Relaxed structures from a DFT study of these cases:
- the reaction C4H10O3P* + H2 → BuPO3H2 + H* at a full inhibitor layer of butylphosphonic acid (bound by BuPO3H2 + OH* → PC4H10O3* + H2O; 3.3 per nm²) on amorphous HfO2 with 6.7 OH per nm²
- H2 adsorbed on a full inhibitor layer of butylphosphonic acid (bound by BuPO3H2 + OH* → PC4H10O3* + H2O; 3.3 per nm²) on amorphous HfO2 with 6.7 OH per nm²

They can include metastable forms and reference structures, such as a clean host or a free molecule. Learned potentials proposed many of the starting structures, and made any amorphous part.

A slab (C16H52Hf28O71P4), relaxed in r2SCAN+rVV10 with the first 49 atoms held:
171
Lattice="11.0452 0 0 -0.3012 10.8186 0 0 0 35" pbc="T T F"
H 3.936 6.808 6
O 4.147 7.473 6.655
H 0.503 1.544 7.021
H 2.618 3.776 7.005
O 1.034 0.885 7.479
O 1.971 3.436 7.627
H 6.892 8.544 7.691
O 1.544 9.102 7.869
O 9.528 8.735 8.066
Hf 3.057 7.979 8.209
H 4.377 10.627 8.22
O 2.018 6.307 8.3
O 4.565 9.685 8.311
O 6.901 8.257 8.61
Hf -0.088 9.996 8.559
O 10.165 4.413 8.75
Hf 2.333 1.742 8.914
O 4.261 1.958 8.916
Hf 1.026 4.792 8.981
H 6.879 6.044 8.958
O 9.872 0.572 9.287
O 6.962 5.309 9.578
O 7.571 2.533 9.751
Hf 8.725 8.243 9.782
O 1.72 0.124 9.932
Hf 5.617 9.168 10.042
O 1.548 3.061 10.13
Hf 8.717 4.309 10.109
O 3.958 7.954 10.117
Hf 5.618 2.347 10.356
O 9.403 6.454 10.389
O 10.53 9.066 10.431
O 5.564 0.263 10.567
Hf 8.797 1.012 10.78
O 7.66 9.826 10.836
O 0.983 5.385 10.872
O 5.046 4.194 10.951
O 6.887 7.56 10.973
O 9.74 2.813 11.216
Hf 6.206 5.764 11.69
O 1.466 8.172 11.661
Hf 0.733 10.249 11.7
Hf -0.152 6.857 11.828
Hf 0.517 3.438 11.92
O 7.726 4.499 11.956
O 4.279 2.079 12.061
O 6.846 1.814 12.203
Hf 3.387 7.977 12.179
O 5.192 9.052 12.168
O 9.94 0.153 12.267
O 0.98 1.45 12.309
O 4.203 6.095 12.371
O 10.355 5.021 12.647
O 2.816 10.146 12.574
Hf 5.153 0.304 12.672
Hf 7.393 8.702 12.73
Hf 4.017 4.008 12.763
O 9.406 8.078 12.759
O 2.133 3.759 13.184
O 6.746 6.88 13.399
O 6.685 10.456 13.502
Hf 7.441 3.092 13.653
O 0.439 9.873 13.691
O 0.373 6.874 13.934
Hf 10.818 1.051 13.958
O 5.614 4.07 13.974
O 8.873 1.749 14.227
O -0.003 3.112 14.205
O 3.091 8.038 14.235
O 8.208 4.86 14.502
O 4.4 0.264 14.565
Hf 10.214 5.061 14.682
Hf 10.174 8.547 14.718
Hf 2.253 10.081 14.716
O 7.968 8.747 14.794
O 1.627 1.11 15.026
O 3.254 5.089 15.044
H 4.748 6.988 14.975
Hf 7.936 0.144 15.139
O 6.577 1.801 15.149
Hf 1.861 3.313 15.264
Hf 7.411 6.655 15.318
Hf 1.931 6.808 15.4
O 9.667 10.519 15.408
O 5.321 6.575 15.638
O 3.771 2.72 15.733
O 9.498 6.807 15.702
O 0.886 5.089 15.787
O 0.955 8.618 15.793
Hf 4.948 4.487 16.07
Hf 4.994 1.168 16.322
O 9.599 3.91 16.513
H 10.129 0.825 16.746
O 6.893 5.126 16.684
O 3.237 10.144 16.692
O 6.304 10.549 16.692
H 7.555 4.432 16.823
H 6.301 9.625 16.994
O 0.791 2.808 17.085
O 7.302 7.875 17.2
O 9.681 1.491 17.324
O 5.754 2.866 17.346
O 2.605 6.977 17.324
P 10.349 2.948 17.408
H 9.481 6.605 17.392
H 1.329 0.857 17.903
O 4.07 4.981 17.856
H 0.801 9.925 17.922
H 5.393 2.957 18.235
P 3.019 10.504 18.194
O 4.173 0.954 18.321
P 3.445 6.276 18.397
O 9.206 6.635 18.352
P 7.91 7.505 18.535
C 1.275 10.762 18.45
H 8.076 4.229 18.809
H 9.052 9.557 18.797
O 4.521 7.227 18.93
H 3.982 8.53 19.01
H 8.06 2.5 19.091
C 10.035 3.388 19.114
H 5.962 6.854 19.237
O 3.466 9.43 19.194
H 6.678 10.21 19.187
H 10.485 4.369 19.292
H 1.6 5.131 19.316
C 8.531 3.437 19.406
O 6.953 6.692 19.446
C 8.414 8.952 19.452
C 2.353 5.806 19.734
H 10.544 2.661 19.756
C 1.106 0.018 19.901
H 0.023 0.192 19.892
C 7.254 9.779 20.01
H 1.835 6.715 20.061
H 1.729 2.061 20.203
H 9.051 8.576 20.259
H 8.722 0.729 20.374
H 0.958 9.866 20.385
H 3.572 4.227 20.549
H 6.235 4.506 20.494
H 6.573 9.123 20.564
C 1.774 1.104 20.738
H 6.244 2.77 20.819
C 8.03 0.084 20.928
H 2.839 0.877 20.853
C 8.204 3.702 20.87
C 3.1 5.153 20.895
C 6.698 3.725 21.1
H 7.167 0.707 21.179
H 8.638 4.663 21.167
H 3.914 5.812 21.218
H 8.672 2.938 21.501
H 1.406 4.16 21.774
H 0.067 1.535 22.004
H 9.328 9.894 22.02
C 1.112 1.225 22.104
H 6.447 3.917 22.145
C 2.2 4.848 22.086
C 8.388 10.416 22.212
H 1.7 5.769 22.406
H 1.116 0.263 22.623
H 1.617 1.949 22.742
H 7.729 9.73 22.751
H 8.918 0.432 22.877
H 3.503 3.343 22.943
C 2.983 4.255 23.248
H 3.74 4.958 23.604
H 2.335 4.006 24.09
H 3.442 0.744 24.778
H 3.488 1.398 25.125

A slab (C16H52Hf28O71P4), relaxed in r2SCAN+rVV10 with the first 49 atoms held:
171
Lattice="11.0452 0 0 -0.3012 10.8186 0 0 0 35" pbc="T T F"
H 3.936 6.808 6
O 4.147 7.473 6.655
H 0.503 1.544 7.021
H 2.618 3.776 7.005
O 1.034 0.885 7.479
O 1.971 3.436 7.627
H 6.892 8.544 7.691
O 1.544 9.102 7.869
O 9.528 8.735 8.066
Hf 3.057 7.979 8.209
H 4.377 10.627 8.22
O 2.018 6.307 8.3
O 4.565 9.685 8.311
O 6.901 8.257 8.61
Hf -0.088 9.996 8.559
O 10.165 4.413 8.75
Hf 2.333 1.742 8.914
O 4.261 1.958 8.916
Hf 1.026 4.792 8.981
H 6.879 6.044 8.958
O 9.872 0.572 9.287
O 6.962 5.309 9.578
O 7.571 2.533 9.751
Hf 8.725 8.243 9.782
O 1.72 0.124 9.932
Hf 5.617 9.168 10.042
O 1.548 3.061 10.13
Hf 8.717 4.309 10.109
O 3.958 7.954 10.117
Hf 5.618 2.347 10.356
O 9.403 6.454 10.389
O 10.53 9.066 10.431
O 5.564 0.263 10.567
Hf 8.797 1.012 10.78
O 7.66 9.826 10.836
O 0.983 5.385 10.872
O 5.046 4.194 10.951
O 6.887 7.56 10.973
O 9.74 2.813 11.216
Hf 6.206 5.764 11.69
O 1.466 8.172 11.661
Hf 0.733 10.249 11.7
Hf -0.152 6.857 11.828
Hf 0.517 3.438 11.92
O 7.726 4.499 11.956
O 4.279 2.079 12.061
O 6.846 1.814 12.203
Hf 3.387 7.977 12.179
O 5.192 9.052 12.168
O 9.94 0.151 12.267
O 0.977 1.449 12.305
O 4.203 6.094 12.372
O 10.354 5.022 12.644
O 2.817 10.147 12.576
Hf 5.149 0.302 12.676
Hf 7.392 8.702 12.73
Hf 4.018 4.008 12.763
O 9.406 8.077 12.759
O 2.135 3.754 13.185
O 6.744 6.879 13.398
O 6.684 10.455 13.502
Hf 7.438 3.089 13.654
O 0.44 9.871 13.69
O 0.376 6.87 13.933
Hf 10.816 1.051 13.955
O 5.609 4.061 13.981
O 8.871 1.747 14.226
O -0.007 3.113 14.198
O 3.09 8.036 14.236
O 8.209 4.862 14.494
O 4.401 0.257 14.575
Hf 10.215 5.061 14.678
Hf 10.175 8.546 14.716
Hf 2.249 10.083 14.723
O 7.968 8.745 14.793
O 1.631 1.112 15.008
O 3.255 5.081 15.047
H 4.75 6.986 14.976
Hf 7.935 0.142 15.14
O 6.575 1.796 15.151
Hf 1.859 3.309 15.26
Hf 7.413 6.652 15.316
Hf 1.934 6.807 15.401
O 9.669 10.516 15.405
O 5.325 6.572 15.637
O 9.501 6.804 15.698
O 3.76 2.715 15.771
O 0.884 5.085 15.795
O 0.954 8.614 15.796
Hf 4.949 4.485 16.078
Hf 4.996 1.164 16.334
O 9.57 3.913 16.51
H 10.095 0.81 16.741
O 6.897 5.122 16.68
O 3.197 10.186 16.712
O 6.299 10.534 16.684
H 7.563 4.432 16.817
O 0.744 2.768 17.039
H 6.302 9.611 16.991
O 7.323 7.867 17.203
O 9.622 1.482 17.291
O 5.766 2.865 17.348
O 2.656 7.006 17.303
P 10.313 2.929 17.385
H 9.506 6.606 17.38
O 4.101 5.009 17.868
H 0.783 10.09 17.924
H 1.375 0.989 18.186
H 5.434 2.96 18.248
P 3.032 10.51 18.231
O 9.243 6.639 18.344
O 4.247 0.918 18.359
P 3.488 6.316 18.39
P 7.942 7.5 18.532
C 1.303 10.811 18.57
H 8.087 4.219 18.83
H 9.088 9.55 18.806
H 2.235 3.105 18.893
O 4.58 7.254 18.911
H 4.03 8.527 19.007
H 8.055 2.49 19.116
H 2.915 2.869 19.077
C 10.04 3.354 19.102
H 6.725 10.229 19.129
H 6.007 6.849 19.24
O 3.452 9.394 19.192
H 10.509 4.326 19.282
H 1.61 5.241 19.309
C 8.542 3.422 19.422
O 6.996 6.679 19.449
C 8.433 8.951 19.45
H 10.551 2.61 19.725
C 2.374 5.904 19.728
H 1.868 6.83 20.021
C 7.261 9.785 19.971
C 0.864 10.633 20.025
H 0.089 0.019 20.078
H 9.051 8.58 20.275
H 0.992 9.583 20.31
H 8.765 0.694 20.41
H 6.55 9.134 20.492
H 3.686 4.416 20.572
H 6.282 4.536 20.55
H 1.777 1.746 20.754
C 8.013 0.077 20.917
H 6.263 2.797 20.858
C 8.241 3.693 20.89
C 3.072 5.253 20.919
H 2.961 0.483 21.008
C 1.887 0.696 21.038
H 7.159 0.734 21.105
C 6.738 3.741 21.142
H 8.694 4.647 21.181
H 3.761 5.972 21.375
H 8.706 2.92 21.514
H 1.39 4.046 21.49
C 2.089 4.744 21.966
H 9.17 9.802 22.119
H 6.506 3.927 22.192
C 8.258 10.39 22.245
H 1.482 5.579 22.334
C 1.355 0.487 22.449
H 0.3 0.766 22.513
H 1.136 10.258 22.749
H 3.376 3.202 22.772
H 7.522 9.76 22.752
H 8.802 0.401 22.912
C 2.793 4.056 23.127
H 1.903 1.086 23.178
H 3.482 4.74 23.627
H 2.083 3.692 23.872

A slab (C16H50Hf28O71P4), relaxed in r2SCAN+rVV10 with the first 49 atoms held:
169
Lattice="11.0452 0 0 -0.3012 10.8186 0 0 0 35" pbc="T T F"
H 3.936 6.808 6
O 4.147 7.473 6.655
H 0.503 1.544 7.021
H 2.618 3.776 7.005
O 1.034 0.885 7.479
O 1.971 3.436 7.627
H 6.892 8.544 7.691
O 1.544 9.102 7.869
O 9.528 8.735 8.066
Hf 3.057 7.979 8.209
H 4.377 10.627 8.22
O 2.018 6.307 8.3
O 4.565 9.685 8.311
O 6.901 8.257 8.61
Hf -0.088 9.996 8.559
O 10.165 4.413 8.75
Hf 2.333 1.742 8.914
O 4.261 1.958 8.916
Hf 1.026 4.792 8.981
H 6.879 6.044 8.958
O 9.872 0.572 9.287
O 6.962 5.309 9.578
O 7.571 2.533 9.751
Hf 8.725 8.243 9.782
O 1.72 0.124 9.932
Hf 5.617 9.168 10.042
O 1.548 3.061 10.13
Hf 8.717 4.309 10.109
O 3.958 7.954 10.117
Hf 5.618 2.347 10.356
O 9.403 6.454 10.389
O 10.53 9.066 10.431
O 5.564 0.263 10.567
Hf 8.797 1.012 10.78
O 7.66 9.826 10.836
O 0.983 5.385 10.872
O 5.046 4.194 10.951
O 6.887 7.56 10.973
O 9.74 2.813 11.216
Hf 6.206 5.764 11.69
O 1.466 8.172 11.661
Hf 0.733 10.249 11.7
Hf -0.152 6.857 11.828
Hf 0.517 3.438 11.92
O 7.726 4.499 11.956
O 4.279 2.079 12.061
O 6.846 1.814 12.203
Hf 3.387 7.977 12.179
O 5.192 9.052 12.168
O 9.94 0.153 12.267
O 0.98 1.45 12.308
O 4.204 6.095 12.371
O 10.355 5.021 12.646
O 2.816 10.146 12.574
Hf 5.154 0.305 12.672
Hf 7.394 8.703 12.73
Hf 4.017 4.008 12.763
O 9.406 8.077 12.759
O 2.133 3.758 13.183
O 6.746 6.88 13.399
O 6.685 10.456 13.502
Hf 7.441 3.092 13.653
O 0.439 9.873 13.69
O 0.373 6.873 13.935
Hf 10.818 1.051 13.958
O 5.615 4.07 13.974
O 8.873 1.749 14.228
O -0.003 3.112 14.204
O 3.09 8.037 14.235
O 8.208 4.86 14.502
O 4.4 0.264 14.565
Hf 10.214 5.061 14.682
Hf 10.175 8.548 14.718
Hf 2.253 10.082 14.716
O 7.968 8.747 14.794
O 1.628 1.109 15.025
O 3.255 5.089 15.043
H 4.748 6.988 14.975
Hf 7.936 0.144 15.139
O 6.577 1.801 15.148
Hf 1.862 3.313 15.263
Hf 7.411 6.655 15.318
Hf 1.931 6.808 15.401
O 9.668 10.52 15.409
O 5.321 6.575 15.637
O 3.772 2.72 15.732
O 9.498 6.807 15.702
O 0.886 5.088 15.786
O 0.955 8.618 15.794
Hf 4.949 4.487 16.07
Hf 4.994 1.168 16.322
O 9.598 3.91 16.512
H 10.126 0.825 16.747
O 6.893 5.126 16.684
O 3.237 10.143 16.691
O 6.304 10.549 16.691
H 7.555 4.433 16.825
H 6.302 9.624 16.993
O 0.79 2.806 17.082
O 7.301 7.877 17.199
O 9.68 1.491 17.325
O 5.754 2.866 17.345
O 2.601 6.974 17.327
P 10.349 2.947 17.407
H 9.48 6.609 17.391
H 1.328 0.859 17.901
O 4.07 4.98 17.855
H 0.8 9.926 17.916
H 5.392 2.957 18.235
P 3.017 10.504 18.193
O 4.171 0.953 18.32
P 3.446 6.274 18.398
O 9.206 6.641 18.352
C 1.273 10.762 18.447
P 7.908 7.508 18.534
H 8.081 4.233 18.819
H 9.045 9.563 18.8
O 4.521 7.227 18.927
H 3.981 8.531 19.008
H 8.065 2.504 19.105
C 10.041 3.39 19.113
H 5.96 6.855 19.234
O 3.464 9.429 19.193
H 6.67 10.21 19.185
H 10.493 4.372 19.286
H 1.606 5.126 19.325
C 8.539 3.441 19.415
O 6.952 6.693 19.444
C 8.408 8.956 19.453
C 2.362 5.8 19.74
H 10.553 2.664 19.754
C 1.101 0.015 19.897
H 0.019 0.194 19.886
C 7.244 9.779 20.009
H 1.845 6.707 20.074
H 1.732 2.053 20.209
H 9.044 8.582 20.261
H 8.71 0.73 20.381
H 0.947 9.861 20.378
H 3.592 4.221 20.536
H 6.257 4.523 20.526
H 6.563 9.121 20.56
C 1.772 1.094 20.74
H 6.261 2.786 20.85
C 8.014 0.085 20.93
H 2.836 0.862 20.855
C 8.226 3.71 20.88
C 3.119 5.142 20.892
C 6.722 3.739 21.126
H 7.15 0.709 21.174
H 8.667 4.67 21.172
H 3.932 5.802 21.214
H 8.698 2.944 21.508
H 1.433 4.139 21.776
H 0.067 1.526 22.007
H 9.301 9.891 22.033
C 1.11 1.211 22.105
C 2.23 4.825 22.087
H 6.484 3.932 22.174
C 8.363 10.417 22.219
H 1.731 5.742 22.421
H 1.111 0.247 22.62
H 1.617 1.931 22.747
H 7.698 9.736 22.756
H 8.893 0.433 22.883
H 3.538 3.31 22.918
C 3.024 4.221 23.236
H 3.787 4.919 23.589
H 2.385 3.968 24.084

A slab (C12H41Hf28O68P3), relaxed in r2SCAN+rVV10 with the first 49 atoms held:
152
Lattice="11.0452 0 0 -0.3012 10.8186 0 0 0 35" pbc="T T F"
H 3.936 6.808 6
O 4.147 7.473 6.655
H 0.503 1.544 7.021
H 2.618 3.776 7.005
O 1.034 0.885 7.479
O 1.971 3.436 7.627
H 6.892 8.544 7.691
O 1.544 9.102 7.869
O 9.528 8.735 8.066
Hf 3.057 7.979 8.209
H 4.377 10.627 8.22
O 2.018 6.307 8.3
O 4.565 9.685 8.311
O 6.901 8.257 8.61
Hf -0.088 9.996 8.559
O 10.165 4.413 8.75
Hf 2.333 1.742 8.914
O 4.261 1.958 8.916
Hf 1.026 4.792 8.981
H 6.879 6.044 8.958
O 9.872 0.572 9.287
O 6.962 5.309 9.578
O 7.571 2.533 9.751
Hf 8.725 8.243 9.782
O 1.72 0.124 9.932
Hf 5.617 9.168 10.042
O 1.548 3.061 10.13
Hf 8.717 4.309 10.109
O 3.958 7.954 10.117
Hf 5.618 2.347 10.356
O 9.403 6.454 10.389
O 10.53 9.066 10.431
O 5.564 0.263 10.567
Hf 8.797 1.012 10.78
O 7.66 9.826 10.836
O 0.983 5.385 10.872
O 5.046 4.194 10.951
O 6.887 7.56 10.973
O 9.74 2.813 11.216
Hf 6.206 5.764 11.69
O 1.466 8.172 11.661
Hf 0.733 10.249 11.7
Hf -0.152 6.857 11.828
Hf 0.517 3.438 11.92
O 7.726 4.499 11.956
O 4.279 2.079 12.061
O 6.846 1.814 12.203
Hf 3.387 7.977 12.179
O 5.192 9.052 12.168
O 9.943 0.17 12.273
O 0.978 1.466 12.335
O 4.223 6.106 12.388
O 10.31 5.024 12.591
O 2.812 10.144 12.566
Hf 5.155 0.302 12.669
Hf 7.398 8.684 12.728
Hf 4.015 3.995 12.762
O 9.413 8.087 12.764
O 2.118 3.874 13.116
O 6.828 6.822 13.406
O 6.698 10.452 13.465
Hf 7.428 3.093 13.662
O 0.434 9.882 13.693
O 0.375 6.851 13.918
Hf 10.808 1.061 13.995
O 5.634 4.128 13.974
O 3.044 8.029 14.243
O 8.867 1.763 14.259
O -0.016 3.145 14.259
O 4.404 0.216 14.56
Hf 10.269 5.129 14.576
O 8.302 4.732 14.692
Hf 10.153 8.581 14.726
Hf 2.24 10.068 14.719
O 7.929 8.727 14.795
H 4.74 6.993 14.923
O 1.62 1.131 15.036
Hf 7.921 0.126 15.111
O 6.561 1.793 15.123
O 3.186 5.122 15.117
Hf 1.858 3.297 15.315
Hf 7.415 6.644 15.353
Hf 1.901 6.796 15.445
O 9.625 10.509 15.373
O 3.83 2.743 15.573
O 5.31 6.589 15.594
O 9.495 6.819 15.688
O 0.78 5.065 15.848
O 0.918 8.616 15.795
Hf 4.898 4.529 16.084
Hf 4.969 1.183 16.289
O 3.17 10.182 16.686
O 6.296 10.571 16.673
O 6.824 5.181 16.759
H 6.283 9.643 16.968
H 1.438 2.875 17.092
H 7.355 4.434 17.05
O 7.239 7.903 17.178
O 5.715 2.896 17.324
O 2.594 7.012 17.336
H 9.483 6.81 17.465
H 1.332 1.054 17.866
O 4.049 5.029 17.886
H 0.69 10.136 17.92
H 5.355 2.958 18.217
P 2.944 10.575 18.18
O 4.184 0.966 18.294
C 1.524 0.13 18.429
P 3.419 6.321 18.438
O 9.197 6.874 18.413
H 0.546 5.652 18.503
P 7.824 7.631 18.548
H 8.697 9.815 18.7
H 1.426 4.173 18.761
O 4.481 7.286 18.967
H 3.878 8.618 19.029
H 9.466 4.31 19.092
H 6.123 9.884 19.095
O 3.302 9.47 19.188
C 1.081 5.08 19.266
H 5.921 6.912 19.278
C 8.148 9.17 19.398
H 10.447 2.885 19.452
O 6.923 6.762 19.455
H 7.849 1.052 19.573
C 2.283 5.888 19.752
C 1.079 0.263 19.885
H 0.01 0.504 19.885
C 10.038 3.807 19.875
C 6.867 9.855 19.894
H 1.799 2.275 20.109
H 1.97 6.832 20.211
H 8.827 8.945 20.226
C 7.405 0.462 20.384
C 0.111 4.711 20.381
H 0.881 10.117 20.393
H 2.853 5.337 20.508
H 6.432 0.915 20.591
H 2.886 1.059 20.743
C 1.828 1.334 20.669
H 9.343 3.538 20.673
H 6.431 9.252 20.697
H 10.73 5.622 20.813
H 0.656 4.209 21.189
H 9.287 0.151 21.444
C 8.282 0.537 21.628
H 8.39 1.566 21.973
H 0.208 1.861 22.008
C 1.248 1.53 22.062
H 7.546 10.774 22.445
H 1.268 0.595 22.629
H 1.807 2.275 22.631
